Computed properties of Pb2Hg2ZnTe5 (I-4m2)

This crystal was built from Cd2Hg2ZnTe5 (I-4m2; itself a constructed crystal) by replacing Cd by Pb.

VASP relaxed the cell in PBEsol, with PBE PAW potentials (Zn, Te, Hg, Pb_d), a 450 eV cutoff, Gaussian smearing of 0.02 eV. That geometry also served for the hybrid HSE06 (VASP). A copy was also relaxed with the machine-learned potential MACE-MPA-0.

Computing times, on virtual CPUs of a shared Intel Xeon server
Method | k-points | One run
PBEsol (VASP) | 5×5×5 | 2.9 min on 1 CPU
r2SCAN (VASP) | 5×5×5 | 3.8 min on 4 CPUs
mTASK (VASP) | 5×5×5 | 8 min on 2 CPUs
B3PW91 (VASP) | 3×3×3 | 2.4 min on 16 CPUs
HSE06 (VASP) | 3×3×3 | 2.7 min on 16 CPUs
MACE-MPA-0 | n/a | under 1 s on 1 CPU
One run is the wall time to compute the 10-atom cell from scratch, at fixed geometry with those k-points, plus any analysis of its bands, orbitals and charges, which differs between methods.

A machine-learned potential finds that this structure, once disturbed, distorts and gains at least 41 meV per atom. Spin-orbit coupling is left out of the properties listed below, though the crystal holds Hg, Pb and Te.

data_Pb2Hg2ZnTe5
_symmetry_space_group_name_H-M 'I-4m2'
_symmetry_Int_Tables_number 119
_cell_length_a 4.623
_cell_length_b 4.623
_cell_length_c 35.058
_cell_angle_alpha 90
_cell_angle_beta 90
_cell_angle_gamma 90
loop_
_atom_site_label
_atom_site_fract_x
_atom_site_fract_y
_atom_site_fract_z
Zn1 0 0 0
Pb1 0 0 0.4015
Te1 0 0.5 0.25
Te2 0 0.5 0.0387
Te3 0.5 0 0.1575
Hg1 0 0 0.2039

Property | Method and value
Band gap (eV) | PBEsol gives 0.47, HSE06 gives 0.99
Formation energy (eV/atom) | PBEsol gives −0.128, MACE-MPA-0 gives −0.231
Volume per atom (Å³) | PBEsol gives 37.46, MACE-MPA-0 gives 40.18
Harmonic-mean electron mass (m_e) | PBEsol gives 0.400
Harmonic-mean hole mass (m_e) | PBEsol gives 0.38
Highest TO phonon at Γ (cm⁻¹) | MACE-MPA-0 gives 137

In PBEsol the gap is indirect; the valence edge is mainly Te p. The hybrid B3PW91 in the program VASP disagrees on the band gap, giving 1.31 eV.

At 0 K, local-orbital AM05 in the program SIESTA finds a vibration that is very soft or unstable.